Relaxed crystal structures

Cr3CoB2 (Fmm2), relaxed in r2SCAN:
{"group": "Fmm2", "cell": {"a": 4.198, "b": 7.114, "c": 7.249}, "sites": [["Co", "4a", 0, 0, 0.167], ["Cr", "4a", 0, 0, 0.8345], ["Cr", "8c", 0, 0.3393, -0.0029], ["B", "8b", 0.25, 0.25, 0.2471]]}

Cr3MnB2 (Fmm2), relaxed in r2SCAN:
{"group": "Fmm2", "cell": {"a": 4.257, "b": 7.238, "c": 7.264}, "sites": [["Mn", "4a", 0, 0, 0.164], ["Cr", "4a", 0, 0, 0.8313], ["Cr", "8c", 0, 0.3342, -0.0027], ["B", "8b", 0.25, 0.25, 0.2472]]}

Cr3MnB2 (Fdd2), relaxed in r2SCAN:
{"group": "Fdd2", "cell": {"a": 4.197, "b": 7.32, "c": 14.564}, "sites": [["Mn", "8a", 0, 0, 0.0825], ["Cr", "8a", 0, 0, 0.9164], ["Cr", "16b", -0.0011, 0.334, -0.0009], ["B", "8a", 0, 0, 0.3736], ["B", "8a", 0, 0, 0.6245]]}

W3CrB2 (Fmm2), relaxed in r2SCAN:
{"group": "Fmm2", "cell": {"a": 4.648, "b": 7.821, "c": 7.729}, "sites": [["Cr", "4a", 0, 0, 0.166], ["W", "4a", 0, 0, 0.8232], ["W", "8c", 0, 0.332, -0.0082], ["B", "8b", 0.25, 0.25, 0.2405]]}

W3MoB2 (Fmm2), relaxed in r2SCAN:
{"group": "Fmm2", "cell": {"a": 4.758, "b": 7.875, "c": 7.836}, "sites": [["Mo", "4a", 0, 0, 0.17], ["W", "4a", 0, 0, 0.8294], ["W", "8c", 0, 0.3304, -0.0008], ["B", "8b", 0.25, 0.25, 0.2492]]}

Be3SiB2 (Pn-3m), no spin, relaxed in r2SCAN:
{"group": "Pn-3m", "origin": 1, "cell": {"a": 4.675}, "sites": [["Si", "2a", 0, 0, 0], ["B", "4b", 0.25, 0.25, 0.25], ["Be", "6d", 0, 0.5, 0.5]]}

Be3SiB2 (P-4m2), relaxed in r2SCAN:
{"group": "P-4m2", "cell": {"a": 3.307, "c": 4.693}, "sites": [["Si", "1a", 0, 0, 0], ["Be", "1b", 0.5, 0.5, 0], ["Be", "1c", 0.5, 0.5, 0.5], ["Be", "1d", 0, 0, 0.5], ["B", "2g", 0, 0.5, 0.2478]]}
